Relaxed structures from a DFT study of the aqueous cleavage of the Ge-Si bond of Ge(OH)3-SiH3 (a cluster model of SiGe) by water; 3 further explicit waters

They can include metastable forms and fragments. Learned potentials proposed many of the starting structures.

The reactants' complex (1 Ge, 14 H, 7 O and 1 Si atoms, singlet), relaxed in B3LYP-D4 in a continuum of water:
23
pbc="F F F"
O 2.263 -1.148 0.857
Ge 0.705 -0.251 0.963
O 1.078 1.018 -0.259
O -0.606 -1.304 0.304
Si 0.03 0.564 3.11
O -1.161 2.532 -0.543
O 0.083 -2.272 -2.143
O 1.533 -0.032 -2.742
O -2.767 0.339 -0.182
H 0.669 -3.042 -2.08
H 0.309 1.64 -0.367
H -0.36 -1.702 -0.576
H 1.082 1.485 3.598
H -1.257 1.275 2.933
H -0.125 -0.594 4.021
H -1.812 1.797 -0.414
H -1.312 3.138 0.198
H 0.668 -1.525 -2.432
H 2.312 -1.883 1.489
H 2.487 -0.161 -2.852
H 1.431 0.39 -1.851
H -2.047 -0.323 -0.033
H -3.204 0.059 -1.001

The products' complex (1 Ge, 14 H, 7 O and 1 Si atoms, singlet), relaxed in B3LYP-D4 in a continuum of water:
23
pbc="F F F"
O 1.292 0.151 -1.558
Ge 0.896 1.614 -0.657
O 1.328 2.916 -1.78
O 1.784 1.814 0.858
Si -1.755 -1.72 -1.968
O -0.841 1.698 -0.21
O 1.06 -0.352 2.367
O 1.696 -1.881 0.177
O -1.564 0.157 1.972
H 1.421 -0.632 -0.955
H 1.032 3.788 -1.474
H 1.594 1.072 1.488
H -2.053 -0.294 -2.245
H -1.328 -1.877 -0.558
H -2.981 -2.526 -2.201
H 1.026 -2.575 0.079
H -1.43 1.532 -0.966
H -1.986 0.734 2.626
H 0.076 -0.215 2.37
H -0.681 -2.192 -2.874
H 1.322 -0.516 3.285
H 1.476 -1.432 1.029
H -1.385 0.737 1.194

An intermediate (1 Ge, 14 H, 7 O and 1 Si atoms, singlet), relaxed in B3LYP-D4 in a continuum of water:
23
pbc="F F F"
O -0.481 2.147 -0.894
Ge -0.972 1.745 0.753
O -1.784 0.194 0.958
O -2.028 3.088 1.213
Si -1.201 -1.985 -1.521
O 0.467 1.662 1.844
O 1.514 0.336 -1.617
O 0.665 -2.258 1.265
O 2.049 -0.172 0.883
H 0.244 1.557 -1.213
H -1.502 -0.507 0.294
H -2.456 2.949 2.075
H -0.088 -1.654 -2.522
H -2.361 -1.461 -2.35
H -1.328 -3.459 -1.867
H 0.193 -2.218 2.114
H 0.901 2.525 1.962
H 1.938 0 -0.111
H 2.217 0.546 -2.253
H -0.043 -2.137 0.57
H 1.018 -0.419 -1.998
H 1.515 -1.047 1.081
H 1.523 0.57 1.333

An intermediate (1 Ge, 14 H, 7 O and 1 Si atoms, singlet), relaxed in B3LYP-D4 in a continuum of water:
23
pbc="F F F"
O -1.089 0.896 0.398
Ge -0.694 -0.812 -0.473
O 0.113 0.151 -1.833
O 0.416 -1.092 0.997
Si -3.007 -1.444 -0.459
O -0.127 -2.481 -1.245
O 2.147 0.72 1.359
O 2.364 1.436 -1.092
O 0.318 2.352 2.05
H -1.596 1.463 -0.201
H 0.35 -0.458 -2.551
H 0.788 -1.987 0.952
H -3.817 -0.324 -1.005
H -3.281 -2.671 -1.249
H -3.417 -1.677 0.951
H 1.548 0.97 -1.43
H 0.834 -2.526 -1.372
H 1.497 -0.084 1.238
H 1.524 1.444 1.744
H 3.108 1.046 -1.576
H 2.341 1.024 0.396
H -0.017 2.231 2.952
H -0.302 1.824 1.449
